Relaxed structures: Pnma Sr2Sn(001) on F-43m ZnS(100)

2 cells of Sr2Sn(001) on 6 of ZnS(100), with [010] along [001]; the film is strained by +0.4% and −4.0% in the plane and +1.4% along its normal. The learned potential PET-MAD placed the film on the substrate, for up to three pairs of terminations. DFT then relaxed up to 6 Å on each side of the interface, with the rest of the substrate held and the rest of the film rigid, and the same atoms of each slab alone.

The strained slab of Pnma Sr2Sn(001) alone (20 Sn and 40 Sr atoms), relaxed in r2SCAN+rVV10:
60
Lattice="3.7975 3.7975 0 -11.3925 11.3925 0 0 0 38.4" pbc="T T F"
Sr -3.601 4.06 7.257
Sr -9.298 9.756 7.257
Sn -0.526 4.782 8.046
Sn -6.223 10.479 8.046
Sr 1.823 2.433 8.139
Sr -3.874 8.129 8.139
Sr -1.785 2.243 9.789
Sr -7.481 7.939 9.789
Sn -5.128 5.585 10.004
Sn -10.824 11.281 10.004
Sr -1.77 6.025 10.903
Sr -7.466 11.721 10.903
Sr 1.092 3.164 12.202
Sr -4.604 8.86 12.202
Sn -2.323 2.784 13.009
Sn -8.02 8.48 13.009
Sr -4.701 5.161 13.341
Sr -10.398 10.857 13.341
Sr -0.945 5.204 14.845
Sr -6.641 10.9 14.845
Sn -3.323 7.582 15.178
Sn -9.019 13.278 15.178
Sr -1.045 1.5 15.99
Sr -6.741 7.196 15.99
Sr -3.888 4.348 17.306
Sr -9.585 10.044 17.306
Sn -0.471 4.729 18.112
Sn -6.167 10.426 18.112
Sr 1.906 2.356 18.446
Sr -3.79 8.053 18.446
Sr -1.851 2.312 19.954
Sr -7.547 8.009 19.954
Sn -5.168 5.633 20.284
Sn -10.864 11.33 20.284
Sr -1.753 6.013 21.093
Sr -7.449 11.709 21.093
Sr 1.092 3.164 22.416
Sr -4.604 8.86 22.416
Sn -2.323 2.784 23.223
Sn -8.02 8.48 23.223
Sr -4.701 5.161 23.555
Sr -10.398 10.857 23.555
Sr -0.945 5.204 25.059
Sr -6.641 10.9 25.059
Sn -3.323 7.582 25.392
Sn -9.019 13.278 25.392
Sr -1.045 1.5 26.204
Sr -6.741 7.196 26.204
Sr -3.862 4.324 27.486
Sr -9.558 10.02 27.486
Sn -0.502 4.764 28.384
Sn -6.198 10.46 28.384
Sr 1.834 2.422 28.623
Sr -3.862 8.119 28.623
Sr -1.757 2.217 30.303
Sn -5.114 5.574 30.325
Sr -7.454 7.913 30.303
Sn -10.81 11.27 30.325
Sr -2.025 6.286 31.144
Sr -7.721 11.982 31.144

The interface (42 S, 20 Sn, 40 Sr and 42 Zn atoms), relaxed in r2SCAN+rVV10:
144
Lattice="3.7975 3.7975 0 -11.3925 11.3925 0 0 0 57.6" pbc="T T F"
S -0.004 1.899 6.645
S -3.802 5.696 6.645
S -7.599 9.494 6.645
Zn -0.004 0.452 8.255
Zn -0.002 3.349 8.253
Zn -3.801 4.25 8.255
Zn -3.8 7.146 8.253
Zn -7.599 8.047 8.255
Zn -7.597 10.944 8.253
S -1.901 3.8 9.517
S 1.893 3.801 9.518
S -5.699 7.598 9.517
S -1.905 7.598 9.518
S -9.496 11.395 9.517
S -5.702 11.396 9.518
Zn -1.876 5.699 10.871
Zn 1.87 5.699 10.872
Zn -5.673 9.497 10.871
Zn -1.927 9.497 10.872
Zn -9.471 13.294 10.871
Zn -5.725 13.294 10.872
S -0.003 1.899 12.198
S -3.8 5.696 12.198
S -0.003 5.697 12.227
S -7.598 9.494 12.198
S -3.8 9.494 12.227
S -7.598 13.292 12.227
Zn 0 0 13.554
Zn -3.797 3.797 13.554
Zn 0 3.797 13.554
Zn -7.595 7.595 13.554
Zn -3.797 7.595 13.554
Zn -7.595 11.393 13.554
S -1.899 3.798 14.896
S 1.899 3.797 14.896
S -5.696 7.595 14.896
S -1.899 7.595 14.896
S -9.494 11.393 14.896
S -5.696 11.393 14.896
Zn -1.899 1.899 16.239
Zn 1.899 1.899 16.239
Zn -5.696 5.696 16.239
Zn -1.899 5.696 16.239
Zn -9.494 9.494 16.239
Zn -5.696 9.494 16.239
S 0 1.899 17.581
S -3.797 5.696 17.581
S 0 5.696 17.581
S -7.595 9.494 17.581
S -3.797 9.494 17.581
S -7.595 13.291 17.581
Zn 0 0 18.924
Zn -3.797 3.797 18.924
Zn 0 3.797 18.924
Zn -7.595 7.595 18.924
Zn -3.797 7.595 18.924
Zn -7.595 11.393 18.924
S -5.701 7.532 20.201
S -1.886 7.558 20.232
S -5.697 11.371 20.24
S -1.873 3.805 20.334
S 1.896 3.851 20.311
S -9.511 11.461 20.286
Zn -5.705 9.414 21.502
Zn -1.934 9.435 21.531
Zn -9.507 9.514 21.547
Zn -1.883 1.909 21.747
Zn 1.872 1.988 21.683
Zn -1.737 5.745 21.662
S -3.832 5.863 22.815
S -7.569 9.366 22.824
S -3.813 9.41 22.92
S -7.593 13.212 22.93
S 0.062 5.71 23.138
S 0.023 1.928 23.222
Zn -3.329 3.971 23.905
Zn -4.763 11.31 23.856
Zn -10.721 11.281 24.016
Zn -4.484 7.632 24.173
Zn -7.116 11.203 24.324
Zn -0.115 2.891 25.435
S -9.095 10.943 25.507
S -2.068 4.478 25.679
S -5.647 7.19 26.011
Sr -4.764 12.103 26.842
Sr 0.658 5.935 27.023
Sr -3.322 6.264 27.732
Sn 0.337 2.711 27.947
Sn -5.532 9.023 27.892
Sr -8.572 11.84 28.097
Sr 2.853 4.04 29.586
Sr -2.927 9.999 29.569
Sn -0.713 7.519 29.804
Sn -6.15 13.136 29.943
Sr -1.081 4.143 30.595
Sr -6.666 9.798 30.856
Sr -3.786 6.925 32.016
Sr -9.482 12.621 32.016
Sn 2.292 4.646 32.823
Sn -3.404 10.342 32.823
Sr -0.086 7.023 33.155
Sr -5.782 12.719 33.155
Sr -0.127 3.268 34.659
Sr -5.823 8.965 34.659
Sn -2.505 5.646 34.992
Sn -8.201 11.342 34.992
Sr -2.126 9.058 35.804
Sr -7.822 14.755 35.804
Sr 0.727 6.21 37.121
Sr -4.969 11.906 37.121
Sn 0.347 2.794 37.926
Sn -5.349 8.49 37.926
Sr -2.972 6.117 38.261
Sr -8.668 11.813 38.261
Sr 2.765 4.174 39.768
Sr -2.932 9.871 39.768
Sn -0.553 7.495 40.098
Sn -6.249 13.192 40.098
Sr -0.935 4.077 40.907
Sr -6.631 9.774 40.907
Sr -3.786 6.925 42.231
Sr -9.482 12.621 42.231
Sn 2.292 4.646 43.038
Sn -3.404 10.342 43.038
Sr -0.086 7.023 43.369
Sr -5.782 12.719 43.369
Sr -0.127 3.268 44.874
Sr -5.823 8.965 44.874
Sn -2.505 5.646 45.207
Sn -8.201 11.342 45.207
Sr -2.126 9.058 46.018
Sr -7.822 14.755 46.018
Sr 0.754 6.186 47.301
Sr -4.942 11.882 47.301
Sn 0.316 2.828 48.198
Sn -5.38 8.525 48.198
Sr -3.044 6.183 48.437
Sr -8.74 11.879 48.437
Sr 2.858 4.079 50.118
Sn -0.498 7.436 50.139
Sr -2.838 9.775 50.118
Sn -6.194 13.132 50.139
Sr -1.207 4.351 50.959
Sr -6.903 10.047 50.959
